Relaxed structures from a DFT study of these cases:
- tricarbonyl(trimethylenemethane)ruthenium adsorbed on a full inhibitor layer of 1,3-dimethylimidazol-2-ylidene (bound by IMe + H* → C5H9N2*; 0.7 per nm²) on methylated amorphous SiO2 (a model of SiOCH), with 2.8 Si-CH3 and 1.4 OH per nm²
- the reaction O-H* + Ru(tmm)(CO)3 → O-Ru(CO)3(tmm·H)* (Ru(tmm)(CO)3 = tricarbonyl(trimethylenemethane)ruthenium) at a full inhibitor layer of 1,3-dimethylimidazol-2-ylidene (bound by IMe + H* → C5H9N2*; 0.7 per nm²) on methylated amorphous SiO2 (a model of SiOCH), with 2.8 Si-CH3 and 1.4 OH per nm²
- the reaction Ru(tmm)(CO)3 → Ru(tmm)(CO)2* + CO (Ru(tmm)(CO)3 = tricarbonyl(trimethylenemethane)ruthenium) at a full inhibitor layer of 1,3-dimethylimidazol-2-ylidene (bound by IMe + H* → C5H9N2*; 0.7 per nm²) on methylated amorphous SiO2 (a model of SiOCH), with 2.8 Si-CH3 and 1.4 OH per nm²

They can include metastable forms and reference structures, such as a clean host or a free molecule. Learned potentials proposed many of the starting structures, and made any amorphous part.

A slab (C15H34N2O58RuSi29), relaxed in r2SCAN+rVV10 with the first 34 atoms held:
139
Lattice="12.0481 0 0 -0.1842 12.0409 0 0 0 27.5" pbc="T T F"
H 6.495 8.504 6
H 1.397 2.37 6.221
H 5.891 4.253 6.189
H 11.44 11.547 6.235
O 0.269 11.591 6.618
O 0.771 2.226 6.933
O 8.161 3.645 7.092
H 10.633 4.226 7.212
Si 6.606 3.958 7.436
Si 6.571 8.685 7.449
Si 0.771 0.764 7.654
O 7.192 10.182 7.743
H 2.94 4.14 7.884
Si 9.444 3.98 8.027
O 5.941 2.668 8.148
O 7.549 7.546 8.092
O 5.076 8.57 8.086
O 2.237 0.405 8.21
O 6.488 5.182 8.481
O 9.145 0.083 8.704
O 11.695 0.874 8.784
O 9.067 5.368 8.81
O 3.884 10.753 8.875
O 9.703 2.679 8.951
Si 7.654 6.183 8.968
Si 7.948 10.878 9
Si 3.326 0.06 9.347
Si 10.2 1.178 9.301
Si 4.285 9.267 9.312
O 8.806 9.659 9.647
O 2.968 8.441 9.835
O 6.863 11.426 10.101
O 5.329 9.28 10.562
O 2.308 11.819 10.685
Si 3.037 4.288 9.325
O 3.071 5.883 9.465
O 4.464 1.161 9.654
Si 5.372 2.497 9.656
O 4.392 3.729 10.008
O 1.816 3.585 10.128
O 7.314 6.431 10.527
Si 2.86 7.022 10.555
O 6.557 2.577 10.746
O 10.353 1.112 10.9
O 1.395 6.772 11.206
Si 9.13 9.453 11.239
O 11.708 3.318 11.473
Si 1.268 3.308 11.626
O 4.111 7.067 11.596
O 10.596 10.012 11.57
Si 7.079 11.518 11.718
O 9.014 3.186 11.781
O 8.983 7.935 11.76
Si 10.436 2.403 11.883
Si 4.998 8.41 11.932
Si 7.578 2.427 12
Si 7.679 6.992 11.999
Si 1.954 0.271 12.119
O 8.002 0.864 12.057
O 8.075 10.315 12.1
O 1.912 1.916 12.208
O 0.273 11.794 12.315
O 6.401 7.88 12.535
H 4.356 4.224 12.603
O 1.688 4.568 12.603
Si 1.127 6.113 12.661
O 5.819 11.435 12.724
Si 11.359 10.626 12.849
O 4.072 9.276 12.932
O 7.972 5.825 13.057
O 11.659 6.097 13.213
O 2.67 11.598 13.263
O 10.803 1.902 13.367
O 6.899 2.809 13.397
H 4.115 5.777 13.425
O 0.162 9.384 13.44
C 4.591 4.807 13.49
H 5.669 4.916 13.562
O 1.893 7.164 13.66
O 10.354 11.343 13.929
Si 3.373 10.304 13.98
H 4.336 2.062 14.163
Si 1.093 8.433 14.363
Si 5.968 11.513 14.403
Si 10.304 0.832 14.462
Si 8.369 5.419 14.62
H 6.959 9.298 14.63
N 4.072 4.132 14.67
H 8.217 10.524 14.698
O 8.601 3.841 14.812
Si 11.313 6.258 14.829
O 6.359 0.969 14.896
O 8.835 1.244 14.921
Si 7.543 2.337 14.918
C 3.994 2.815 14.851
O 2.287 9.431 14.853
O 4.501 10.944 14.93
O 9.716 6.32 14.963
C 7.203 10.29 15.012
O 0.044 7.642 15.344
H 11.286 3.943 15.374
H 0.913 4.529 15.522
H 6.101 5.709 15.631
H 7.001 7.225 15.553
O 11.376 0.974 15.728
C 11.917 4.764 15.731
C 7.088 6.153 15.742
C 3.614 4.765 15.802
H 3.575 5.838 15.87
H 11.436 1.885 16.039
N 3.495 2.588 16.067
H 7.167 10.26 16.104
H 3.953 0.566 16.279
H 2.213 0.953 16.299
H 9.612 10.127 16.33
C 3.204 1.274 16.622
C 6.942 2.84 16.621
H 6.17 3.612 16.556
C 3.251 3.792 16.681
H 11.785 4.859 16.811
H 7.388 6.023 16.784
H 6.519 1.993 17.161
H 7.757 3.277 17.201
H 8.737 0.172 17.275
C 10.164 10.044 17.257
H 10.716 9.123 17.398
H 3.221 1.345 17.707
H 2.828 3.846 17.669
C 0.98 11.06 17.656
O 1.98 10.492 17.755
Ru 11.349 11.89 17.754
C 9.316 0.006 18.177
C 9.731 10.774 18.401
C 0.144 1.385 18.611
H 9.066 0.622 19.032
O 0.595 2.282 19.187
C 10.703 10.778 19.472
H 11.263 9.87 19.662
H 10.503 11.389 20.345

A slab (C9H28N2O56Si29), relaxed in r2SCAN+rVV10 with the first 34 atoms held:
124
Lattice="12.0481 0 0 -0.1842 12.0409 0 0 0 25" pbc="T T F"
H 6.495 8.504 6
H 1.397 2.37 6.221
H 5.891 4.253 6.189
H 11.44 11.547 6.235
O 0.269 11.591 6.618
O 0.771 2.226 6.933
O 8.161 3.645 7.092
H 10.633 4.226 7.212
Si 6.606 3.958 7.436
Si 6.571 8.685 7.449
Si 0.771 0.764 7.654
O 7.192 10.182 7.744
H 2.94 4.14 7.884
Si 9.444 3.98 8.027
O 5.941 2.668 8.148
O 7.549 7.546 8.092
O 5.076 8.57 8.086
O 2.237 0.405 8.21
O 6.488 5.182 8.481
O 9.145 0.083 8.704
O 11.695 0.874 8.784
O 9.067 5.368 8.81
O 3.884 10.753 8.875
O 9.703 2.679 8.951
Si 7.654 6.183 8.968
Si 7.948 10.878 9.001
Si 3.326 0.06 9.347
Si 10.2 1.178 9.301
Si 4.285 9.267 9.312
O 8.806 9.659 9.647
O 2.968 8.441 9.835
O 6.863 11.426 10.101
O 5.329 9.28 10.562
O 2.308 11.819 10.685
Si 3.037 4.295 9.325
O 3.068 5.89 9.463
O 4.464 1.161 9.656
Si 5.367 2.502 9.653
O 4.386 3.728 10.004
O 1.806 3.6 10.125
O 7.319 6.447 10.521
Si 2.868 7.021 10.563
O 6.575 2.594 10.715
O 10.349 1.114 10.904
O 1.4 6.776 11.216
Si 9.135 9.47 11.238
O 11.712 3.308 11.5
Si 1.275 3.319 11.624
O 4.113 7.055 11.61
O 10.601 10.037 11.558
Si 7.078 11.529 11.715
O 9.023 3.185 11.802
O 8.994 7.954 11.76
Si 10.44 2.391 11.907
Si 5.003 8.396 11.932
O 7.98 0.884 12.05
Si 7.568 2.451 11.985
Si 7.692 7.004 11.989
Si 1.962 0.285 12.114
O 8.084 10.336 12.105
O 1.929 1.93 12.211
O 0.27 11.837 12.308
O 6.416 7.888 12.535
O 1.691 4.576 12.612
Si 1.135 6.124 12.672
O 5.818 11.442 12.726
Si 11.361 10.661 12.831
O 4.076 9.27 12.934
O 8.035 5.83 13.019
O 11.664 6.1 13.231
O 2.669 11.588 13.249
O 10.808 1.887 13.397
O 6.86 2.855 13.365
O 0.197 9.433 13.408
O 1.881 7.19 13.67
O 10.363 11.355 13.925
Si 3.377 10.305 13.965
H 2.977 3.498 14.14
H 4.61 2.803 14.306
Si 1.087 8.463 14.347
Si 5.949 11.558 14.394
Si 10.233 0.83 14.478
Si 8.369 5.401 14.579
H 6.948 9.362 14.696
O 8.727 1.229 14.814
C 3.73 3.158 14.843
O 8.606 3.823 14.781
Si 11.317 6.29 14.841
H 8.22 10.577 14.755
O 6.273 1.028 14.891
Si 7.512 2.377 14.867
O 2.285 9.454 14.876
O 4.497 10.941 14.931
H 1.103 2.146 15.035
O 9.718 6.275 15.002
C 7.196 10.366 15.05
H 6.034 5.616 15.31
O 0.001 7.715 15.323
H 4.002 3.979 15.507
H 11.589 3.963 15.464
H 6.887 7.152 15.455
C 1.855 1.651 15.623
N 3.169 2.058 15.622
C 6.982 6.074 15.607
H 1.088 4.824 15.655
C 0.006 4.894 15.801
O 11.076 0.941 15.88
H 7.144 10.364 16.144
C 1.771 0.574 16.45
C 3.867 1.254 16.422
H 4.937 1.278 16.529
H 10.697 1.587 16.481
C 6.983 2.832 16.622
H 6.026 3.36 16.641
H 7.132 5.891 16.672
H 0.746 11.997 16.703
N 3.037 0.349 16.936
H 11.864 5.006 16.871
H 7.712 3.482 17.106
H 6.87 1.922 17.218
H 2.992 10.341 17.263
C 3.251 11.269 17.77
H 4.327 11.307 17.91
H 2.746 11.329 18.734

A slab (C16H34N2O59RuSi29), relaxed in r2SCAN+rVV10 with the first 34 atoms held:
141
Lattice="12.0481 0 0 -0.1842 12.0409 0 0 0 27.5" pbc="T T F"
H 6.495 8.504 6
H 1.397 2.37 6.221
H 5.891 4.253 6.189
H 11.44 11.547 6.235
O 0.269 11.591 6.618
O 0.771 2.226 6.933
O 8.161 3.645 7.092
H 10.633 4.226 7.212
Si 6.606 3.958 7.436
Si 6.571 8.685 7.449
Si 0.771 0.764 7.654
O 7.192 10.182 7.743
H 2.94 4.14 7.884
Si 9.444 3.98 8.027
O 5.941 2.668 8.148
O 7.549 7.546 8.092
O 5.076 8.57 8.086
O 2.237 0.405 8.21
O 6.488 5.182 8.481
O 9.145 0.083 8.704
O 11.695 0.874 8.784
O 9.067 5.368 8.81
O 3.884 10.753 8.875
O 9.703 2.679 8.951
Si 7.654 6.183 8.968
Si 7.948 10.878 9
Si 3.326 0.06 9.347
Si 10.2 1.178 9.301
Si 4.285 9.267 9.312
O 8.806 9.659 9.647
O 2.968 8.441 9.835
O 6.863 11.426 10.101
O 5.329 9.28 10.562
O 2.308 11.819 10.685
Si 3.041 4.295 9.324
O 3.083 5.89 9.463
O 4.466 1.158 9.657
Si 5.37 2.499 9.654
O 4.386 3.724 10.006
O 1.808 3.605 10.125
O 7.32 6.444 10.522
Si 2.873 7.021 10.562
O 6.575 2.591 10.719
O 10.356 1.115 10.903
O 1.404 6.768 11.208
Si 9.13 9.471 11.239
O 11.716 3.31 11.504
Si 1.277 3.321 11.624
O 4.112 7.062 11.617
O 10.598 10.036 11.557
Si 7.075 11.533 11.72
O 9.027 3.186 11.796
O 8.997 7.953 11.758
Si 10.442 2.392 11.907
Si 5.01 8.398 11.936
O 7.992 0.883 12.046
Si 7.575 2.449 11.985
Si 7.698 7.001 11.989
Si 1.956 0.283 12.107
O 8.074 10.331 12.105
O 1.927 1.928 12.21
O 0.265 11.839 12.314
O 6.421 7.883 12.535
O 1.7 4.574 12.615
Si 1.142 6.123 12.668
O 5.819 11.471 12.739
Si 11.355 10.659 12.831
O 8.046 5.831 13.021
O 4.102 9.276 12.952
O 11.671 6.1 13.223
O 2.664 11.577 13.231
O 10.806 1.885 13.396
O 6.875 2.845 13.371
O 0.194 9.434 13.415
O 1.888 7.193 13.66
O 10.352 11.347 13.923
Si 3.38 10.312 13.966
H 2.968 3.545 14.215
H 4.601 2.828 14.341
Si 1.093 8.463 14.344
Si 5.935 11.59 14.413
Si 10.251 0.826 14.487
Si 8.386 5.396 14.577
H 6.903 9.381 14.727
H 8.191 10.578 14.744
O 8.746 1.22 14.84
H 1.285 1.874 14.758
O 8.626 3.819 14.77
Si 11.332 6.279 14.836
O 6.266 1.057 14.92
Si 7.533 2.373 14.874
C 3.739 3.2 14.898
O 2.289 9.456 14.873
O 4.471 10.988 14.94
O 9.734 6.267 15.004
C 7.171 10.385 15.064
H 6.047 5.625 15.288
O 0.012 7.707 15.32
H 11.686 3.944 15.424
C 1.998 1.495 15.468
H 6.914 7.146 15.478
H 4.034 4.014 15.553
C 6.996 6.065 15.609
N 3.19 2.106 15.693
H 1.131 4.872 15.7
O 11.166 0.893 15.841
C 0.042 4.892 15.791
H 7.149 10.396 16.157
C 1.932 0.408 16.295
H 0.965 11.727 16.434
H 10.963 1.6 16.459
C 7.025 2.85 16.626
H 6.084 3.405 16.625
C 3.841 1.454 16.678
H 7.131 5.86 16.672
H 4.894 1.562 16.888
H 11.843 4.973 16.851
N 3.084 0.389 17.018
H 7.769 3.483 17.109
C 10.438 9.883 17.092
H 6.885 1.948 17.228
H 3.546 10.477 17.23
O 11.526 10.063 17.33
H 4.448 4.911 17.377
C 3.327 11.33 17.869
H 2.834 5.546 17.988
C 3.682 4.89 18.144
O 0.185 2.644 18.251
C 1.323 2.696 18.425
H 4.219 11.631 18.411
H 2.534 11.089 18.574
Ru 3.143 2.815 18.907
H 5.915 3.569 18.907
C 4.077 4.573 19.473
C 5.122 3.622 19.643
C 3.061 1.398 20.135
H 2.074 4.973 20.243
C 2.963 4.365 20.368
H 5.373 3.303 20.646
O 3.003 0.624 20.986
H 3.163 4.033 21.38

A slab (C15H34N2O58RuSi29), relaxed in r2SCAN+rVV10 with the first 34 atoms held:
139
Lattice="12.0481 0 0 -0.1842 12.0409 0 0 0 27.5" pbc="T T F"
H 6.495 8.504 6
H 1.397 2.37 6.221
H 5.891 4.253 6.189
H 11.44 11.547 6.235
O 0.269 11.591 6.618
O 0.771 2.226 6.933
O 8.161 3.645 7.092
H 10.633 4.226 7.212
Si 6.606 3.958 7.436
Si 6.571 8.685 7.449
Si 0.771 0.764 7.654
O 7.192 10.182 7.743
H 2.94 4.14 7.884
Si 9.444 3.98 8.027
O 5.941 2.668 8.148
O 7.549 7.546 8.092
O 5.076 8.57 8.086
O 2.237 0.405 8.21
O 6.488 5.182 8.481
O 9.145 0.083 8.704
O 11.695 0.874 8.784
O 9.067 5.368 8.81
O 3.884 10.753 8.875
O 9.703 2.679 8.951
Si 7.654 6.183 8.968
Si 7.948 10.878 9
Si 3.326 0.06 9.347
Si 10.2 1.178 9.301
Si 4.285 9.267 9.312
O 8.806 9.659 9.647
O 2.968 8.441 9.835
O 6.863 11.426 10.101
O 5.329 9.28 10.562
O 2.308 11.819 10.685
Si 3.04 4.295 9.325
O 3.082 5.89 9.463
O 4.466 1.158 9.657
Si 5.37 2.5 9.654
O 4.387 3.725 10.004
O 1.808 3.606 10.128
O 7.321 6.445 10.522
Si 2.873 7.021 10.563
O 6.575 2.591 10.72
O 10.356 1.115 10.903
O 1.405 6.768 11.211
Si 9.132 9.47 11.238
O 11.717 3.309 11.507
Si 1.278 3.321 11.628
O 4.113 7.061 11.616
O 10.6 10.036 11.551
Si 7.077 11.532 11.72
O 9.027 3.186 11.798
O 8.998 7.953 11.758
Si 10.442 2.391 11.909
Si 5.011 8.397 11.936
O 7.991 0.883 12.047
Si 7.574 2.449 11.986
Si 7.699 7.001 11.989
Si 1.957 0.284 12.107
O 8.076 10.331 12.105
O 1.93 1.929 12.213
O 0.265 11.842 12.313
O 6.422 7.883 12.535
O 1.701 4.573 12.619
Si 1.143 6.122 12.671
O 5.821 11.467 12.74
Si 11.356 10.659 12.826
O 8.047 5.83 13.02
O 4.102 9.275 12.951
O 11.672 6.102 13.227
O 2.666 11.578 13.231
O 10.805 1.884 13.398
O 6.874 2.844 13.371
O 0.201 9.436 13.403
O 1.888 7.194 13.663
O 10.348 11.345 13.912
Si 3.38 10.311 13.964
H 2.929 3.494 14.249
Si 1.091 8.465 14.341
H 4.574 2.808 14.386
Si 5.934 11.588 14.414
Si 10.249 0.82 14.486
Si 8.387 5.395 14.577
H 6.905 9.38 14.736
H 8.192 10.579 14.749
O 8.744 1.217 14.838
H 1.263 1.816 14.795
O 8.626 3.817 14.771
Si 11.332 6.288 14.84
O 6.263 1.055 14.92
Si 7.533 2.372 14.873
C 3.701 3.163 14.937
O 2.288 9.457 14.872
O 4.472 10.983 14.94
O 9.733 6.267 15.005
C 7.173 10.385 15.07
H 6.047 5.614 15.287
O 0.008 7.719 15.319
H 11.692 3.956 15.439
C 1.982 1.438 15.499
H 6.905 7.141 15.469
H 3.975 3.98 15.599
C 6.993 6.061 15.606
N 3.167 2.056 15.724
H 1.135 4.89 15.705
O 11.164 0.883 15.839
C 0.046 4.907 15.8
H 7.145 10.403 16.163
C 1.926 0.346 16.325
H 10.956 1.586 16.46
H 0.959 11.664 16.462
C 7.022 2.843 16.625
H 6.073 3.387 16.625
C 3.826 1.408 16.709
H 7.13 5.862 16.67
H 4.885 1.509 16.897
H 11.852 4.992 16.861
N 3.079 0.331 17.04
H 7.759 3.482 17.11
H 6.889 1.938 17.223
H 3.546 10.417 17.234
H 4.571 4.888 17.411
C 3.34 11.269 17.879
H 2.953 5.528 18.008
O 0.258 2.664 18.238
C 3.794 4.864 18.167
C 1.395 2.705 18.425
H 4.244 11.568 18.402
H 2.564 11.027 18.602
Ru 3.213 2.793 18.915
H 5.995 3.501 18.944
C 4.17 4.534 19.498
C 5.198 3.567 19.675
C 3.11 1.366 20.129
H 2.168 4.963 20.252
C 3.044 4.338 20.382
H 5.435 3.24 20.679
O 3.041 0.575 20.963
H 3.229 3.997 21.393
